Relaxed surfaces of GeMnSr8 (P63/mmc)

Miller indices refer to the conventional cell with roughly a = 4.4 Å, c = 58.3 Å. A slab's termination, or an adsorbate's site, needn't be the most stable one. Unless it was free, the lattice is the bulk crystal's, which may come from another functional.

A (0001) slab (2 Ge, 2 Mn and 16 Sr atoms, net moment 0.7 μB), relaxed in r2SCAN with the first 15 atoms held:
20
Lattice="4.386 0 0 -2.193 3.7984 0 0 0 70.1695" pbc="T T F"
Sr 0 2.532 14.728
Sr 2.193 1.266 18.217
Sr 0 0 21.723
Sr 0 2.532 25.246
Sr 2.193 1.266 28.864
Ge 0 0 31.07
Mn 0 2.532 31.07
Sr 2.193 1.266 33.276
Sr 0 2.532 36.894
Sr 0 0 40.417
Sr 2.193 1.266 43.922
Sr 0 2.532 47.411
Sr 0 0 50.917
Sr 2.193 1.266 54.439
Sr 0 2.532 58.058
Sr 2.193 1.266 7.729
Sr 0 0 11.205
Mn 2.193 1.266 60.231
Ge 0 0 60.27
Sr 0 2.532 62.342
